Relaxed structures: Fm-3m Ag(111) on P63/mmc Ta4AlC3(0001)

9 cells of Ag(111) on 7 of Ta4AlC3(0001), with [1-10] along [5-4-10]; the film is strained by −4.7% and −4.7% in the plane and +3.9% along its normal. The learned potential PET-MAD placed the film on the substrate, for up to three pairs of terminations. DFT then relaxed up to 6 Å on each side of the interface, with the rest of the substrate held and the rest of the film rigid, and the same atoms of each slab alone.

The interface (Ag45Al7C21Ta28), relaxed in r2SCAN+rVV10:
101
Lattice="-1.5592 8.102 0 -6.2369 -5.4013 0 0 0 35.84" pbc="T T F"
Al -6.237 -1.805 6.877
Al -3.118 -1.805 6.877
Al -4.677 0.896 6.877
Al -1.559 0.896 6.877
Al -6.237 3.597 6.877
Al -3.118 3.597 6.877
Al -1.559 6.297 6.877
Ta -4.681 -2.697 9.071
Ta -6.241 0.004 9.071
Ta -3.122 0.004 9.071
Ta -0.004 0.004 9.071
Ta -4.681 2.705 9.071
Ta -1.563 2.705 9.071
Ta -3.122 5.405 9.071
C -6.239 -3.6 10.264
C -4.68 -0.899 10.264
C -1.561 -0.899 10.264
C -6.239 1.801 10.264
C -3.12 1.801 10.264
C -4.68 4.502 10.264
C -1.561 4.502 10.264
Ta -6.238 -1.801 11.55
Ta -3.12 -1.801 11.55
Ta -4.679 0.899 11.55
Ta -1.56 0.899 11.55
Ta -6.238 3.6 11.55
Ta -3.12 3.6 11.55
Ta -1.56 6.3 11.55
C -4.678 -2.71 12.866
C -6.238 -0.007 12.866
C -3.119 -0.004 12.867
C -0.005 -0.006 12.866
C -4.682 2.695 12.867
C -1.56 2.698 12.866
C -3.121 5.395 12.869
Ta -6.243 -3.606 14.2
Ta -4.685 -0.912 14.202
Ta -1.57 -0.909 14.212
Ta -6.252 1.795 14.206
Ta -3.121 1.801 14.202
Ta -4.684 4.493 14.21
Ta -1.567 4.5 14.209
C -6.235 -1.798 15.495
C -3.121 -1.816 15.507
C -4.68 0.894 15.465
C -1.573 0.893 15.495
C -6.235 3.581 15.5
C -3.117 3.597 15.506
C -1.571 6.297 15.512
Ta -4.699 -2.734 16.662
Ta -6.229 0.008 16.661
Ta -3.154 -0.017 16.66
Ta -0.02 0.007 16.666
Ta -4.668 2.66 16.664
Ta -1.541 2.682 16.662
Ta -3.126 5.381 16.684
Ag -6.23 -3.585 19.081
Ag -4.693 0.913 19.075
Ag -4.106 -1.673 19.164
Ag -6.827 -0.998 19.177
Ag -1.963 0.035 19.174
Ag -7.216 1.723 19.199
Ag -2.726 2.709 19.184
Ag -5.254 3.724 19.184
Ag -3.12 5.431 19.426
Ag -5.706 -2.131 21.596
Ag -3.622 -0.31 21.62
Ag -6.228 0.55 21.635
Ag -1.536 1.485 21.609
Ag -4.163 2.364 21.631
Ag -6.75 3.265 21.625
Ag -2.077 4.156 21.711
Ag -4.697 5.077 21.718
Ag -2.584 6.894 21.728
Ag -4.68 -3.353 24.1
Ag -2.601 -1.553 24.1
Ag -5.199 -0.653 24.1
Ag -0.522 0.247 24.1
Ag -3.121 1.148 24.1
Ag -5.719 2.048 24.1
Ag -1.042 2.948 24.1
Ag -3.64 3.848 24.1
Ag -1.561 5.649 24.1
Ag -6.238 -3.657 26.536
Ag -4.159 -1.857 26.536
Ag -6.758 -0.957 26.536
Ag -2.08 -0.056 26.536
Ag -4.679 0.844 26.536
Ag -7.278 1.744 26.536
Ag -2.6 2.644 26.536
Ag -5.199 3.544 26.536
Ag -3.12 5.345 26.536
Ag -5.719 -2.155 29.004
Ag -3.64 -0.355 29.004
Ag -6.239 0.546 29.004
Ag -1.561 1.446 29.004
Ag -4.16 2.346 29.004
Ag -6.759 3.246 29.004
Ag -2.081 4.146 29.004
Ag -4.68 5.047 29.004
Ag -2.601 6.847 29.004

The strained slab of Fm-3m Ag(111) alone (Ag45), relaxed in r2SCAN+rVV10:
45
Lattice="-1.5592 8.102 0 -6.2369 -5.4013 0 0 0 23.04" pbc="T T F"
Ag -6.242 -3.596 6.616
Ag -4.163 -1.795 6.616
Ag -6.761 -0.895 6.616
Ag -2.084 0.005 6.616
Ag -4.683 0.905 6.616
Ag -7.281 1.806 6.616
Ag -2.603 2.706 6.616
Ag -5.202 3.606 6.616
Ag -3.123 5.407 6.616
Ag -5.721 -2.094 9.084
Ag -3.642 -0.294 9.084
Ag -6.241 0.607 9.084
Ag -1.563 1.507 9.084
Ag -4.162 2.407 9.084
Ag -6.76 3.307 9.084
Ag -2.083 4.207 9.084
Ag -4.681 5.108 9.084
Ag -2.602 6.908 9.084
Ag -4.682 -3.295 11.52
Ag -2.603 -1.494 11.52
Ag -5.202 -0.594 11.52
Ag -0.524 0.306 11.52
Ag -3.123 1.207 11.52
Ag -5.722 2.107 11.52
Ag -1.044 3.007 11.52
Ag -3.643 3.907 11.52
Ag -1.564 5.708 11.52
Ag -6.241 -3.598 13.956
Ag -4.162 -1.798 13.956
Ag -6.761 -0.898 13.956
Ag -2.083 0.002 13.956
Ag -4.682 0.903 13.956
Ag -7.28 1.803 13.956
Ag -2.603 2.703 13.956
Ag -5.202 3.603 13.956
Ag -3.122 5.404 13.956
Ag -5.722 -2.096 16.424
Ag -3.643 -0.296 16.424
Ag -6.241 0.605 16.424
Ag -1.564 1.505 16.424
Ag -4.162 2.405 16.424
Ag -6.761 3.305 16.424
Ag -2.083 4.205 16.424
Ag -4.682 5.106 16.424
Ag -2.603 6.906 16.424

The interface (Ag45Al7C21Ta28), relaxed in r2SCAN+rVV10:
101
Lattice="-1.5592 8.102 0 -6.2369 -5.4013 0 0 0 35.84" pbc="T T F"
Ta -6.236 -5.398 6.984
Ta -4.676 -2.697 6.984
Ta -6.236 0.004 6.984
Ta -3.117 0.004 6.984
Ta -4.676 2.704 6.984
Ta -1.558 2.704 6.984
Ta -3.117 5.405 6.984
C -6.234 -1.797 8.185
C -3.116 -1.797 8.185
C -4.675 0.903 8.185
C -1.557 0.903 8.185
C -6.234 3.604 8.185
C -3.116 3.604 8.185
C -1.557 6.305 8.185
Ta -6.233 -3.599 9.468
Ta -4.673 -0.898 9.468
Ta -1.555 -0.898 9.468
Ta -6.233 1.803 9.468
Ta -3.114 1.803 9.468
Ta -4.673 4.503 9.468
Ta -1.555 4.503 9.468
C -4.676 -2.701 10.793
C -6.235 0 10.793
C -3.116 0 10.793
C -7.794 2.7 10.793
C -4.676 2.7 10.793
C -1.557 2.7 10.793
C -3.116 5.401 10.793
Ta -6.223 -1.8 12.121
Ta -3.107 -1.798 12.122
Ta -4.669 0.899 12.119
Ta -1.544 0.898 12.118
Ta -6.224 3.603 12.121
Ta -3.104 3.605 12.117
Ta -1.546 6.303 12.119
C -6.233 -3.599 13.399
C -4.682 -0.9 13.401
C -1.56 -0.894 13.402
C -6.236 1.801 13.4
C -3.12 1.802 13.386
C -4.679 4.508 13.399
C -1.562 4.503 13.398
Ta -4.677 -2.698 14.619
Ta -6.244 -0.002 14.608
Ta -3.128 0.011 14.6
Ta -7.791 2.703 14.611
Ta -4.67 2.706 14.595
Ta -1.563 2.693 14.593
Ta -3.12 5.405 14.607
Al -6.291 -1.9 16.825
Al -3.11 -1.691 16.829
Al -1.558 0.842 16.803
Al -4.767 0.948 16.813
Al -6.121 3.61 16.824
Al -3.049 3.596 16.802
Al -1.577 6.29 16.828
Ag -1.72 2.183 19.016
Ag -4.376 2.965 18.969
Ag -1.194 -0.612 19.068
Ag -3.727 0.259 19.077
Ag -6.384 1.193 19.091
Ag -2.254 4.825 19.078
Ag -5.419 -4.183 19.248
Ag -3.301 -2.464 19.275
Ag -5.849 -1.462 19.309
Ag -2.204 0.683 21.549
Ag -2.748 3.375 21.546
Ag -6.915 -0.216 21.637
Ag -4.805 1.566 21.55
Ag -7.413 2.462 21.625
Ag -3.261 6.083 21.619
Ag -6.387 -2.93 21.661
Ag -4.294 -1.117 21.657
Ag -5.338 4.255 21.66
Ag -4.816 -2.583 24.044
Ag -2.737 -0.783 24.044
Ag -5.335 0.117 24.044
Ag -0.658 1.018 24.044
Ag -3.256 1.918 24.044
Ag -5.855 2.818 24.044
Ag -1.177 3.718 24.044
Ag -3.776 4.618 24.044
Ag -1.697 6.419 24.044
Ag -5.332 -4.085 26.48
Ag -3.253 -2.285 26.48
Ag -5.851 -1.384 26.48
Ag -1.174 -0.484 26.48
Ag -3.772 0.416 26.48
Ag -6.371 1.316 26.48
Ag -1.694 2.217 26.48
Ag -4.292 3.117 26.48
Ag -2.213 4.917 26.48
Ag -6.373 -2.884 28.948
Ag -4.294 -1.084 28.948
Ag -6.893 -0.184 28.948
Ag -2.215 0.717 28.948
Ag -4.814 1.617 28.948
Ag -7.413 2.517 28.948
Ag -2.735 3.417 28.948
Ag -5.334 4.318 28.948
Ag -3.255 6.118 28.948
